Relaxed surfaces of InCa3Te4 (Pm-3m)

Miller indices refer to the conventional cell with roughly a = 6.3 Å. A slab's termination, or an adsorbate's site, needn't be the most stable one. Unless it was free, the lattice is the bulk crystal's, which may come from another functional.

A (210) slab (12 Ca, 4 In and 16 Te atoms), relaxed in r2SCAN with the first 16 atoms held:
32
Lattice="6.3585 0 0 0 14.218 0 0 0 27.8162" pbc="T T F"
Te 0 5.687 11.775
Ca 3.179 5.687 11.775
Ca 0 12.796 11.775
Te 3.179 12.796 11.775
In 0 2.844 13.197
Te 3.179 2.844 13.197
Te 0 9.953 13.197
Ca 3.179 9.953 13.197
Te 0 0 14.619
Ca 3.179 0 14.619
Ca 0 7.109 14.619
Te 3.179 7.109 14.619
Te 0 4.265 16.041
Ca 3.179 4.265 16.041
In 0 11.374 16.041
Te 3.179 11.374 16.041
Te 3.179 14.051 7.475
In 0 13.923 7.947
Te 0 11.094 8.951
Ca 3.179 11.321 8.998
Ca 3.179 1.227 10.265
Te 0 1.473 10.333
Te 3.179 8.44 10.318
In 0 8.511 10.623
Ca 0 1.428 17.347
Te 3.179 1.495 17.515
Te 0 8.492 17.46
Ca 3.179 8.709 17.496
Ca 3.179 12.807 18.813
Te 0 13.003 18.993
Ca 0 10.162 19.999
Te 3.179 10.031 20.322
